Relaxed crystal structures

NaBiHf2O6 (R3), relaxed in r2SCAN:
{"group": "R3", "cell": {"a": 5.699, "c": 14.299}, "sites": [["Bi", "3a", 0, 0, 0.012], ["Na", "3a", 0, 0, 0.499], ["Hf", "3a", 0, 0, 0.2328], ["Hf", "3a", 0, 0, 0.7276], ["O", "9b", 0.4208, 0.0077, 0.9702], ["O", "9b", 0.9768, 0.5652, 0.4627]]}

BaBi(BO3)(TeO3) (R3), relaxed in r2SCAN:
{"group": "R3", "cell": {"a": 5.496, "c": 18.407}, "sites": [["Ba", "3a", 0, 0, 0.987], ["Bi", "3a", 0, 0, 0.5218], ["B", "3a", 0, 0, 0.2668], ["Te", "3a", 0, 0, 0.7379], ["O", "9b", 0.174, 0.8854, 0.2707], ["O", "9b", 0.6885, -0.0157, 0.7836]]}

BiMg2TaO6 (R3), relaxed in r2SCAN:
{"group": "R3", "cell": {"a": 5.44, "c": 13.889}, "sites": [["Bi", "3a", 0, 0, 0], ["Ta", "3a", 0, 0, 0.268], ["Mg", "3a", 0, 0, 0.4784], ["Mg", "3a", 0, 0, 0.7708], ["O", "9b", 0.0368, 0.3348, 0.8682], ["O", "9b", 0.0301, 0.6073, 0.0345]]}

Ca2BiTaO6 (R3), relaxed in r2SCAN:
{"group": "R3", "cell": {"a": 5.736, "c": 14.738}, "sites": [["Bi", "3a", 0, 0, 0], ["Ta", "3a", 0, 0, 0.285], ["Ca", "3a", 0, 0, 0.5009], ["Ca", "3a", 0, 0, 0.7784], ["O", "9b", 0.0648, 0.3421, 0.8872], ["O", "9b", 0.0494, 0.6377, 0.0418]]}

Ca2BiSbO6 (R3), relaxed in r2SCAN:
{"group": "R3", "cell": {"a": 5.744, "c": 14.753}, "sites": [["Bi", "3a", 0, 0, 0], ["Sb", "3a", 0, 0, 0.2896], ["Ca", "3a", 0, 0, 0.5051], ["Ca", "3a", 0, 0, 0.7795], ["O", "9b", 0.0683, 0.3396, 0.8881], ["O", "9b", 0.0451, 0.6284, 0.0417]]}

Ca2BiTaO6 (R3), relaxed in r2SCAN:
{"group": "R3", "cell": {"a": 5.803, "c": 14.512}, "sites": [["Ca", "3a", 0, 0, 0.997], ["Ta", "3a", 0, 0, 0.2754], ["Bi", "3a", 0, 0, 0.4885], ["Ca", "3a", 0, 0, 0.7725], ["O", "9b", 0.0891, 0.3438, 0.8814], ["O", "9b", 0.0611, 0.6495, 0.0442]]}

Ca2LaTaO6 (R3), relaxed in r2SCAN:
{"group": "R3", "cell": {"a": 5.766, "c": 14.59}, "sites": [["Ca", "3a", 0, 0, 0.997], ["Ta", "3a", 0, 0, 0.2821], ["La", "3a", 0, 0, 0.5062], ["Ca", "3a", 0, 0, 0.7732], ["O", "9b", 0.0774, 0.3448, 0.8795], ["O", "9b", 0.0484, 0.6372, 0.0365]]}

Ca2LaTaO6 (R3), relaxed in r2SCAN:
{"group": "R3", "cell": {"a": 5.802, "c": 14.358}, "sites": [["La", "3a", 0, 0, 0], ["Ta", "3a", 0, 0, 0.2659], ["Ca", "3a", 0, 0, 0.4877], ["Ca", "3a", 0, 0, 0.7644], ["O", "9b", 0.0716, 0.3496, 0.8659], ["O", "9b", 0.0467, 0.6293, 0.0245]]}

CaLaBiHfO6 (R3), relaxed in r2SCAN:
{"group": "R3", "cell": {"a": 5.867, "c": 14.969}, "sites": [["Bi", "3a", 0, 0, 0], ["Hf", "3a", 0, 0, 0.289], ["La", "3a", 0, 0, 0.5097], ["Ca", "3a", 0, 0, 0.78], ["O", "9b", 0.0587, 0.326, 0.8899], ["O", "9b", 0.046, 0.6381, 0.0474]]}

NaCaBiWO6 (R3), relaxed in r2SCAN:
{"group": "R3", "cell": {"a": 5.662, "c": 14.848}, "sites": [["Bi", "3a", 0, 0, 0], ["W", "3a", 0, 0, 0.288], ["Na", "3a", 0, 0, 0.5049], ["Ca", "3a", 0, 0, 0.7808], ["O", "9b", 0.087, 0.3483, 0.89], ["O", "9b", 0.0458, 0.6289, 0.0379]]}

Ca2BiNbO6 (R3), relaxed in r2SCAN:
{"group": "R3", "cell": {"a": 5.736, "c": 14.737}, "sites": [["Bi", "3a", 0, 0, 0], ["Nb", "3a", 0, 0, 0.2832], ["Ca", "3a", 0, 0, 0.4993], ["Ca", "3a", 0, 0, 0.7776], ["O", "9b", 0.0641, 0.3428, 0.8866], ["O", "9b", 0.0498, 0.6404, 0.0418]]}

SrCaBiTaO6 (R3), relaxed in r2SCAN:
{"group": "R3", "cell": {"a": 5.79, "c": 14.966}, "sites": [["Bi", "3a", 0, 0, 0], ["Ta", "3a", 0, 0, 0.2927], ["Sr", "3a", 0, 0, 0.5168], ["Ca", "3a", 0, 0, 0.7817], ["O", "9b", 0.0909, 0.3354, 0.892], ["O", "9b", 0.0412, 0.6237, 0.0422]]}

SrCaBiTaO6 (P21), relaxed in r2SCAN:
{"group": "P2_1", "cell": {"a": 5.713, "b": 5.948, "c": 8.401, "beta": 90.85}, "sites": [["Sr", "2a", 0.7372, 0.045, -0.0002], ["Ca", "2a", 0.7694, 0.9386, 0.5033], ["Ta", "2a", 0.2505, -0.0072, 0.7385], ["Bi", "2a", 0.7408, 0.4951, 0.7348], ["O", "2a", 0.8455, 0.4558, 0.0437], ["O", "2a", 0.6221, 0.5534, 0.4908], ["O", "2a", 0.4309, 0.2838, 0.798], ["O", "2a", 0.0897, 0.724, 0.6656], ["O", "2a", 0.4527, 0.323, 0.2147], ["O", "2a", 0.0203, 0.679, 0.3235]]}

SrCaBiTaO6 (R3), relaxed in r2SCAN:
{"group": "R3", "cell": {"a": 5.955, "c": 14.218}, "sites": [["Sr", "3a", 0, 0, 0.004], ["Ta", "3a", 0, 0, 0.2625], ["Bi", "3a", 0, 0, 0.4789], ["Ca", "3a", 0, 0, 0.7652], ["O", "9b", 0.0973, 0.3537, 0.866], ["O", "9b", 0.0568, 0.6194, 0.0334]]}

SrCaBiTaO6 (P21), relaxed in r2SCAN:
{"group": "P2_1", "cell": {"a": 5.684, "b": 5.993, "c": 8.232, "beta": 89.44}, "sites": [["Sr", "2a", 0.7361, 0.045, -0.0009], ["Bi", "2a", 0.7595, 0.9573, 0.5034], ["Ta", "2a", 0.2627, -0.0066, 0.7564], ["Ca", "2a", 0.7526, 0.4926, 0.7469], ["O", "2a", 0.8449, 0.4529, 0.0221], ["O", "2a", 0.619, 0.5364, 0.4829], ["O", "2a", 0.424, 0.2691, 0.803], ["O", "2a", 0.0945, 0.7002, 0.6809], ["O", "2a", 0.4628, 0.31, 0.2049], ["O", "2a", 0.0458, 0.6538, 0.3055]]}
